Relaxed structures from a DFT study of the reaction H* + H* → H2(g) (recombinative desorption) at the two atoms of one dimer (Si-H and Ge-H) on otherwise clean Si0.5Ge0.5(001)-2×1, strained to the lattice of Si (−2.0%)

They can include metastable forms and reference structures, such as a clean host or a free molecule. Learned potentials proposed many of the starting structures, and made any amorphous part.

A slab (Ge56H34Si56), relaxed in r2SCAN+rVV10 with the first 64 atoms held:
146
Lattice="15.3748 0 0 0 15.3748 0 0 0 22.5" pbc="T T F"
H 1.922 0.803 6.033
H 5.766 0.766 6
H 9.609 0.803 6.033
H 13.453 0.766 6
H 1.922 3.04 6.033
H 9.609 3.04 6.033
H 5.766 3.078 6
H 13.453 3.078 6
H 1.922 4.647 6.033
H 5.766 4.647 6.033
H 9.609 4.61 6
H 13.453 4.61 6
H 1.922 6.884 6.033
H 5.766 6.884 6.033
H 9.609 6.921 6
H 13.453 6.921 6
H 1.922 8.453 6
H 5.766 8.453 6
H 9.609 8.453 6
H 13.453 8.491 6.033
H 13.453 10.728 6.033
H 1.922 10.765 6
H 5.766 10.765 6
H 9.609 10.765 6
H 1.922 12.335 6.033
H 5.766 12.335 6.033
H 9.609 12.297 6
H 13.453 12.335 6.033
H 1.922 14.571 6.033
H 5.766 14.571 6.033
H 9.609 14.609 6
H 13.453 14.571 6.033
Si 1.922 1.922 7.018
Ge 5.766 1.922 7.018
Si 9.609 1.922 7.018
Ge 13.453 1.922 7.018
Si 1.922 5.766 7.018
Si 5.766 5.766 7.018
Ge 9.609 5.766 7.018
Ge 13.453 5.766 7.018
Ge 1.922 9.609 7.018
Ge 5.766 9.609 7.018
Ge 9.609 9.609 7.018
Si 13.453 9.609 7.018
Si 1.922 13.453 7.018
Si 5.766 13.453 7.018
Ge 9.609 13.453 7.018
Si 13.453 13.453 7.018
Si 0 1.922 8.424
Ge 3.844 1.922 8.424
Si 7.687 1.922 8.424
Ge 11.531 1.922 8.424
Ge 0 5.766 8.424
Si 3.844 5.766 8.424
Ge 7.687 5.766 8.424
Ge 11.531 5.766 8.424
Ge 0 9.609 8.424
Si 3.844 9.609 8.424
Si 7.687 9.609 8.424
Si 11.531 9.609 8.424
Ge 0 13.453 8.424
Ge 3.844 13.453 8.424
Si 7.687 13.453 8.424
Si 11.531 13.453 8.424
Si 7.666 0 9.789
Si 15.319 0.03 9.813
Ge 7.676 3.815 9.834
Si 11.602 3.845 9.832
Ge 15.331 3.814 9.843
Si 3.894 3.867 9.787
Ge 3.827 7.689 9.819
Ge 7.661 7.715 9.844
Ge 11.544 7.719 9.842
Si 15.344 7.687 9.825
Ge 3.878 11.504 9.834
Si 7.701 11.527 9.771
Si 11.559 11.531 9.78
Si 15.367 11.533 9.814
Ge 3.833 -0.001 9.873
Ge 11.546 15.342 9.862
Si 1.849 0.031 11.147
Ge 1.979 3.814 11.144
Si 1.869 7.719 11.144
Si 1.907 11.512 11.118
Si 9.622 11.52 11.089
Ge 9.664 3.808 11.172
Si 9.599 7.723 11.169
Si 9.555 15.348 11.155
Si 13.468 0.005 11.299
Ge 5.75 3.84 11.312
Si 13.445 3.83 11.31
Ge 5.735 7.701 11.338
Ge 13.475 7.711 11.326
Ge 5.838 11.529 11.289
Ge 13.471 11.542 11.273
Ge 5.789 15.368 11.318
Si 1.925 1.897 12.526
Si 9.6 1.865 12.522
Ge 1.922 5.789 12.533
Ge 9.664 5.795 12.53
Si 1.908 9.631 12.471
Si 9.645 9.638 12.469
Ge 1.908 13.449 12.489
Si 9.592 13.411 12.458
Si 13.444 1.919 12.686
Si 13.484 9.641 12.747
Si 13.5 13.48 12.703
Ge 5.722 1.92 12.814
Ge 13.485 5.739 12.788
Ge 5.753 5.764 12.808
Ge 5.753 9.63 12.814
Ge 5.794 13.435 12.812
Ge 0.041 1.857 14.045
Si 0.1 9.537 14.004
Si 7.84 9.622 14.012
Si 3.678 9.713 14.039
Ge 11.459 9.708 14.026
Ge 11.473 13.33 13.979
Ge 7.79 1.772 14.12
Si 3.691 2.004 14.085
Ge 11.476 2.054 14.06
Ge 7.795 5.846 14.134
Si 0.099 5.903 14.114
Si 3.743 13.282 14.075
Si 7.843 13.544 14.074
Si 0.051 13.561 14.065
Ge 3.761 5.641 14.216
Ge 11.462 5.693 14.154
Si 0.956 3.883 14.848
Si 2.803 7.704 14.817
Si 0.949 11.554 14.779
Si 8.789 11.577 14.827
Ge 2.857 15.317 14.882
Ge 10.551 15.362 14.869
Ge 8.784 3.809 14.986
Ge 10.909 7.739 15.332
Si 8.48 7.792 15.33
Si 0.577 7.756 15.518
Si 8.267 15.298 15.617
Si 11.08 3.834 15.652
Ge 3.221 11.496 15.664
Ge 11.061 11.544 15.682
Ge 0.476 15.36 15.69
Ge 3.215 3.749 15.753
H 7.873 7.845 16.69
H 11.435 7.818 16.773

A slab (Ge56H34Si56), relaxed in r2SCAN+rVV10 with the first 64 atoms held:
146
Lattice="15.3748 0 0 0 15.3748 0 0 0 25" pbc="T T F"
H 1.922 0.803 6.033
H 5.766 0.766 6
H 9.609 0.803 6.033
H 13.453 0.766 6
H 1.922 3.04 6.033
H 9.609 3.04 6.033
H 5.766 3.078 6
H 13.453 3.078 6
H 1.922 4.647 6.033
H 5.766 4.647 6.033
H 9.609 4.61 6
H 13.453 4.61 6
H 1.922 6.884 6.033
H 5.766 6.884 6.033
H 9.609 6.921 6
H 13.453 6.921 6
H 1.922 8.453 6
H 5.766 8.453 6
H 9.609 8.453 6
H 13.453 8.491 6.033
H 13.453 10.728 6.033
H 1.922 10.765 6
H 5.766 10.765 6
H 9.609 10.765 6
H 1.922 12.335 6.033
H 5.766 12.335 6.033
H 9.609 12.297 6
H 13.453 12.335 6.033
H 1.922 14.571 6.033
H 5.766 14.571 6.033
H 9.609 14.609 6
H 13.453 14.571 6.033
Si 1.922 1.922 7.018
Ge 5.766 1.922 7.018
Si 9.609 1.922 7.018
Ge 13.453 1.922 7.018
Si 1.922 5.766 7.018
Si 5.766 5.766 7.018
Ge 9.609 5.766 7.018
Ge 13.453 5.766 7.018
Ge 1.922 9.609 7.018
Ge 5.766 9.609 7.018
Ge 9.609 9.609 7.018
Si 13.453 9.609 7.018
Si 1.922 13.453 7.018
Si 5.766 13.453 7.018
Ge 9.609 13.453 7.018
Si 13.453 13.453 7.018
Si 0 1.922 8.424
Ge 3.844 1.922 8.424
Si 7.687 1.922 8.424
Ge 11.531 1.922 8.424
Ge 0 5.766 8.424
Si 3.844 5.766 8.424
Ge 7.687 5.766 8.424
Ge 11.531 5.766 8.424
Ge 0 9.609 8.424
Si 3.844 9.609 8.424
Si 7.687 9.609 8.424
Si 11.531 9.609 8.424
Ge 0 13.453 8.424
Ge 3.844 13.453 8.424
Si 7.687 13.453 8.424
Si 11.531 13.453 8.424
Si 7.666 0 9.789
Si 15.319 0.029 9.813
Ge 7.676 3.815 9.834
Si 11.601 3.845 9.832
Ge 15.331 3.815 9.843
Si 3.893 3.867 9.787
Ge 3.827 7.688 9.819
Ge 7.661 7.714 9.844
Ge 11.544 7.718 9.842
Si 15.343 7.686 9.825
Ge 3.878 11.504 9.834
Si 7.701 11.527 9.771
Si 11.559 11.531 9.78
Si 15.367 11.533 9.814
Ge 11.546 15.342 9.862
Ge 3.833 15.373 9.873
Si 1.849 0.029 11.147
Ge 1.979 3.814 11.143
Si 1.868 7.716 11.143
Si 1.908 11.512 11.118
Si 9.622 11.52 11.089
Ge 9.663 3.808 11.172
Si 9.599 7.723 11.169
Si 9.554 15.348 11.155
Si 13.467 0.007 11.299
Ge 5.749 3.839 11.312
Si 13.445 3.831 11.31
Ge 5.734 7.7 11.338
Ge 13.475 7.712 11.326
Ge 5.838 11.528 11.289
Ge 13.47 11.544 11.273
Ge 5.788 15.366 11.318
Si 1.924 1.896 12.523
Si 9.6 1.865 12.522
Ge 1.92 5.787 12.536
Ge 9.664 5.794 12.53
Si 1.907 9.63 12.468
Si 9.644 9.639 12.469
Ge 1.907 13.448 12.492
Si 9.591 13.411 12.459
Si 13.444 1.921 12.686
Si 13.484 9.643 12.746
Si 13.5 13.482 12.704
Ge 5.721 1.918 12.814
Ge 13.484 5.74 12.789
Ge 5.752 5.763 12.809
Ge 5.754 9.629 12.814
Ge 5.794 13.434 12.813
Ge 0.043 1.867 14.042
Si 0.101 9.546 14
Si 7.84 9.623 14.012
Si 3.676 9.707 14.035
Ge 11.459 9.709 14.026
Ge 11.472 13.33 13.98
Ge 7.79 1.773 14.119
Si 3.688 1.997 14.082
Ge 11.476 2.054 14.06
Ge 7.794 5.848 14.135
Si 0.095 5.911 14.12
Si 3.745 13.276 14.078
Si 7.842 13.545 14.075
Si 0.049 13.569 14.07
Ge 3.761 5.634 14.22
Ge 11.461 5.692 14.155
Si 2.801 7.698 14.814
Si 0.949 11.563 14.779
Si 8.789 11.579 14.828
Si 0.954 3.892 14.851
Ge 2.854 15.31 14.882
Ge 10.55 15.363 14.868
Ge 8.783 3.81 14.985
Ge 10.91 7.739 15.332
Si 8.481 7.793 15.33
Si 0.576 7.766 15.518
Si 8.266 15.3 15.617
Si 11.079 3.833 15.653
Ge 3.221 11.489 15.664
Ge 11.062 11.543 15.683
Ge 0.474 15.371 15.69
Ge 3.213 3.742 15.754
H 7.876 7.846 16.691
H 11.436 7.819 16.772

A slab (Ge56H34Si56), relaxed in r2SCAN+rVV10 with the first 64 atoms held:
146
Lattice="15.3748 0 0 0 15.3748 0 0 0 22.5" pbc="T T F"
H 1.922 0.803 6.033
H 5.766 0.766 6
H 9.609 0.803 6.033
H 13.453 0.766 6
H 1.922 3.04 6.033
H 9.609 3.04 6.033
H 5.766 3.078 6
H 13.453 3.078 6
H 1.922 4.647 6.033
H 5.766 4.647 6.033
H 9.609 4.61 6
H 13.453 4.61 6
H 1.922 6.884 6.033
H 5.766 6.884 6.033
H 9.609 6.921 6
H 13.453 6.921 6
H 1.922 8.453 6
H 5.766 8.453 6
H 9.609 8.453 6
H 13.453 8.491 6.033
H 13.453 10.728 6.033
H 1.922 10.765 6
H 5.766 10.765 6
H 9.609 10.765 6
H 1.922 12.335 6.033
H 5.766 12.335 6.033
H 9.609 12.297 6
H 13.453 12.335 6.033
H 1.922 14.571 6.033
H 5.766 14.571 6.033
H 9.609 14.609 6
H 13.453 14.571 6.033
Si 1.922 1.922 7.018
Ge 5.766 1.922 7.018
Si 9.609 1.922 7.018
Ge 13.453 1.922 7.018
Si 1.922 5.766 7.018
Si 5.766 5.766 7.018
Ge 9.609 5.766 7.018
Ge 13.453 5.766 7.018
Ge 1.922 9.609 7.018
Ge 5.766 9.609 7.018
Ge 9.609 9.609 7.018
Si 13.453 9.609 7.018
Si 1.922 13.453 7.018
Si 5.766 13.453 7.018
Ge 9.609 13.453 7.018
Si 13.453 13.453 7.018
Si 0 1.922 8.424
Ge 3.844 1.922 8.424
Si 7.687 1.922 8.424
Ge 11.531 1.922 8.424
Ge 0 5.766 8.424
Si 3.844 5.766 8.424
Ge 7.687 5.766 8.424
Ge 11.531 5.766 8.424
Ge 0 9.609 8.424
Si 3.844 9.609 8.424
Si 7.687 9.609 8.424
Si 11.531 9.609 8.424
Ge 0 13.453 8.424
Ge 3.844 13.453 8.424
Si 7.687 13.453 8.424
Si 11.531 13.453 8.424
Si 7.694 0.002 9.778
Si 15.347 0.028 9.806
Ge 7.629 3.818 9.842
Si 11.561 3.84 9.829
Ge 15.292 3.813 9.838
Si 3.853 3.87 9.788
Si 0.018 7.688 9.82
Ge 3.886 7.69 9.817
Ge 7.7 7.712 9.845
Ge 11.581 7.717 9.845
Ge 3.844 11.502 9.838
Si 7.67 11.53 9.789
Si 11.522 11.531 9.777
Si 15.338 11.534 9.82
Ge 3.874 0 9.867
Ge 11.582 15.343 9.863
Si 1.888 0.032 11.122
Ge 1.924 3.816 11.141
Si 1.931 7.721 11.128
Si 1.869 11.513 11.132
Si 9.597 11.524 11.107
Si 9.587 15.359 11.138
Ge 9.619 3.8 11.173
Si 9.646 7.714 11.175
Si 13.398 3.812 11.299
Ge 5.689 3.855 11.326
Ge 13.53 7.706 11.317
Ge 5.785 11.522 11.31
Ge 13.419 11.546 11.266
Ge 5.837 15.373 11.312
Si 13.512 15.373 11.305
Ge 5.791 7.703 11.354
Si 1.925 1.887 12.507
Si 9.59 1.857 12.527
Ge 1.923 5.798 12.518
Ge 9.6 5.78 12.538
Si 1.906 9.619 12.474
Si 9.571 9.629 12.477
Si 9.576 13.44 12.455
Ge 1.898 13.469 12.481
Si 13.434 1.911 12.689
Si 13.506 9.639 12.729
Si 13.481 13.47 12.716
Ge 5.712 1.92 12.806
Ge 13.52 5.726 12.764
Ge 5.793 5.771 12.838
Ge 5.774 13.45 12.814
Ge 5.778 9.626 12.851
Ge 11.458 1.818 14.049
Ge 0.046 2.04 14.024
Si 3.681 9.515 14.042
Ge 11.468 9.587 13.982
Si 0.106 9.707 14.012
Si 0.048 13.277 14.045
Ge 11.449 13.631 13.999
Si 3.676 1.785 14.07
Ge 7.767 2.002 14.137
Si 0.12 5.632 14.125
Ge 11.501 5.788 14.127
Si 7.853 9.701 14.077
Si 7.829 13.327 14.057
Si 3.723 13.619 14.082
Ge 7.824 5.712 14.19
Ge 3.76 5.945 14.176
Si 0.96 7.688 14.802
Ge 2.812 11.571 14.847
Si 8.701 15.332 14.836
Ge 2.816 3.845 14.91
Si 10.517 3.805 14.878
Ge 10.494 11.6 14.873
Ge 0.913 15.318 14.897
Si 8.342 7.761 15.308
Ge 10.771 7.732 15.377
Si 0.51 11.492 15.534
Si 0.517 3.83 15.608
Si 3.156 7.8 15.599
Si 8.212 11.53 15.567
Ge 3.288 0.009 15.717
Ge 10.981 0.004 15.714
Ge 8.274 3.824 15.793
H 7.829 7.813 16.708
H 11.402 7.803 16.772

A slab (Ge56H34Si56), relaxed in r2SCAN+rVV10 with the first 64 atoms held:
146
Lattice="15.3748 0 0 0 15.3748 0 0 0 25" pbc="T T F"
H 1.922 0.803 6.033
H 5.766 0.766 6
H 9.609 0.803 6.033
H 13.453 0.766 6
H 1.922 3.04 6.033
H 9.609 3.04 6.033
H 5.766 3.078 6
H 13.453 3.078 6
H 1.922 4.647 6.033
H 5.766 4.647 6.033
H 9.609 4.61 6
H 13.453 4.61 6
H 1.922 6.884 6.033
H 5.766 6.884 6.033
H 9.609 6.921 6
H 13.453 6.921 6
H 1.922 8.453 6
H 5.766 8.453 6
H 9.609 8.453 6
H 13.453 8.491 6.033
H 13.453 10.728 6.033
H 1.922 10.765 6
H 5.766 10.765 6
H 9.609 10.765 6
H 1.922 12.335 6.033
H 5.766 12.335 6.033
H 9.609 12.297 6
H 13.453 12.335 6.033
H 1.922 14.571 6.033
H 5.766 14.571 6.033
H 9.609 14.609 6
H 13.453 14.571 6.033
Si 1.922 1.922 7.018
Ge 5.766 1.922 7.018
Si 9.609 1.922 7.018
Ge 13.453 1.922 7.018
Si 1.922 5.766 7.018
Si 5.766 5.766 7.018
Ge 9.609 5.766 7.018
Ge 13.453 5.766 7.018
Ge 1.922 9.609 7.018
Ge 5.766 9.609 7.018
Ge 9.609 9.609 7.018
Si 13.453 9.609 7.018
Si 1.922 13.453 7.018
Si 5.766 13.453 7.018
Ge 9.609 13.453 7.018
Si 13.453 13.453 7.018
Si 0 1.922 8.424
Ge 3.844 1.922 8.424
Si 7.687 1.922 8.424
Ge 11.531 1.922 8.424
Ge 0 5.766 8.424
Si 3.844 5.766 8.424
Ge 7.687 5.766 8.424
Ge 11.531 5.766 8.424
Ge 0 9.609 8.424
Si 3.844 9.609 8.424
Si 7.687 9.609 8.424
Si 11.531 9.609 8.424
Ge 0 13.453 8.424
Ge 3.844 13.453 8.424
Si 7.687 13.453 8.424
Si 11.531 13.453 8.424
Si 7.694 0.002 9.778
Si 15.347 0.028 9.806
Ge 7.629 3.818 9.842
Si 11.561 3.84 9.829
Ge 15.292 3.813 9.837
Si 3.853 3.87 9.788
Si 0.018 7.687 9.82
Ge 3.886 7.689 9.817
Ge 7.699 7.712 9.845
Ge 11.581 7.716 9.845
Ge 3.844 11.502 9.838
Si 7.67 11.53 9.79
Si 11.522 11.531 9.777
Si 15.338 11.534 9.82
Ge 3.875 0 9.867
Ge 11.582 15.343 9.863
Si 1.889 0.031 11.122
Ge 1.925 3.816 11.142
Si 1.931 7.722 11.128
Si 1.869 11.514 11.132
Si 9.597 11.524 11.108
Si 9.587 15.358 11.137
Ge 9.62 3.8 11.173
Si 9.645 7.714 11.175
Si 13.398 3.812 11.298
Ge 5.689 3.856 11.327
Ge 13.53 7.706 11.317
Ge 5.785 11.522 11.311
Ge 13.419 11.546 11.266
Ge 5.837 15.373 11.313
Si 13.513 15.372 11.304
Ge 5.792 7.703 11.355
Si 1.925 1.888 12.506
Si 9.592 1.856 12.525
Ge 1.923 5.799 12.519
Ge 9.601 5.78 12.538
Si 1.906 9.619 12.473
Si 9.57 9.628 12.477
Si 9.577 13.44 12.456
Ge 1.898 13.47 12.483
Si 13.434 1.91 12.688
Si 13.506 9.638 12.728
Si 13.481 13.47 12.716
Ge 5.712 1.92 12.806
Ge 13.52 5.725 12.764
Ge 5.793 5.771 12.839
Ge 5.774 13.45 12.815
Ge 5.778 9.627 12.852
Ge 11.459 1.818 14.048
Ge 0.046 2.037 14.022
Si 3.68 9.518 14.041
Ge 11.468 9.587 13.981
Si 0.106 9.704 14.01
Si 0.047 13.275 14.046
Ge 11.45 13.632 13.999
Si 3.676 1.787 14.069
Ge 7.769 2.003 14.136
Si 0.12 5.63 14.126
Ge 11.502 5.789 14.127
Si 7.853 9.699 14.078
Si 7.83 13.326 14.058
Si 3.723 13.62 14.085
Ge 7.825 5.711 14.19
Ge 3.76 5.948 14.178
Si 0.96 7.686 14.801
Ge 2.811 11.573 14.85
Si 8.703 15.332 14.834
Ge 2.815 3.848 14.909
Si 10.518 3.806 14.879
Ge 10.496 11.601 14.872
Ge 0.912 15.315 14.898
Si 8.343 7.76 15.309
Ge 10.771 7.733 15.377
Si 0.509 11.489 15.533
Si 0.517 3.826 15.608
Si 3.156 7.804 15.599
Si 8.215 11.53 15.566
Ge 3.287 0.013 15.717
Ge 10.983 0.006 15.714
Ge 8.276 3.824 15.793
H 7.829 7.811 16.708
H 11.403 7.803 16.772
